Relaxed surfaces of Cd3ZnS4 (I-42m)

Miller indices refer to the conventional cell with roughly a = 5.8 Å, c = 11.5 Å. A slab's termination, or an adsorbate's site, needn't be the most stable one. Unless it was free, the lattice is the bulk crystal's, which may come from another functional.

A (110) slab (9 Cd, 12 S and 3 Zn atoms), relaxed in r2SCAN with the first 8 atoms held:
24
Lattice="7.0346 0 0 -2.3229 6.64 0 0 0 24.6808" pbc="T T F"
Cd 0 0 11.261
S 2.357 0.974 11.261
Zn 2.356 3.32 11.261
S 4.57 4.093 11.261
S 1.248 4.106 13.173
Cd 3.517 0 13.296
Cd -1.161 3.32 13.296
S 5.927 0.786 13.42
S 2.244 0.74 7.044
S 4.754 4.277 7.044
Cd 2.645 3.115 7.606
Zn -2.039 6.438 7.662
Cd 3.465 0.019 9.135
S 5.89 0.812 9.124
Cd 5.838 3.363 9.135
S 1.209 4.134 9.39
S 2.199 0.791 15.325
S 4.692 4.303 15.325
Zn 7.004 0.022 15.401
Cd 2.327 3.341 15.393
Cd -0.857 3.13 16.94
Cd 1.474 6.415 16.94
S 6.022 0.719 17.372
S 1.312 4.061 17.594

A (102) slab (18 Cd, 24 S and 6 Zn atoms), relaxed in r2SCAN:
48
Lattice="5.7572 0 0 0 16.2552 0 0 0 24.7696" pbc="T T F"
S 4.306 8.138 7.061
S 4.266 12.34 7.144
S 4.212 16.113 7.162
S 4.501 4.028 7.267
Cd 3.174 10.216 7.735
Cd 3.182 2.012 7.767
Cd 3.183 6.055 7.762
Zn 3.193 14.209 7.805
Cd 5.656 8.115 9.188
Cd 5.682 12.193 9.228
Cd 5.687 16.244 9.195
Zn 5.681 4.041 9.251
S 1.466 14.222 9.29
S 1.287 2.127 9.383
S 1.266 5.973 9.367
S 1.412 10.139 9.497
S 4.317 4.053 11.207
S 4.16 8.218 11.296
S 4.155 12.055 11.318
Cd 2.784 6.081 11.431
Zn 2.798 10.133 11.417
S 4.366 16.229 11.425
Cd 2.805 1.995 11.454
Cd 2.817 14.217 11.463
Cd 5.663 4.029 13.339
Cd 5.683 8.115 13.315
S 1.488 10.136 13.345
Cd 5.695 12.148 13.307
Zn 5.677 16.232 13.353
S 1.281 1.891 13.473
S 1.277 14.31 13.452
S 1.439 6.057 13.562
S 4.29 16.225 15.272
S 4.145 4.136 15.402
S 4.166 7.982 15.387
Zn 2.803 6.069 15.518
S 4.345 12.143 15.48
Cd 2.803 14.172 15.542
Cd 2.777 1.994 15.581
Cd 2.808 10.121 15.574
Cd 0.305 4.055 17.008
Cd 0.303 8.098 17.003
Zn 0.315 12.156 16.964
Cd 0.295 16.149 17.034
S 1.622 6.082 17.502
S 1.333 10.252 17.608
S 1.388 14.025 17.625
S 1.428 1.972 17.708
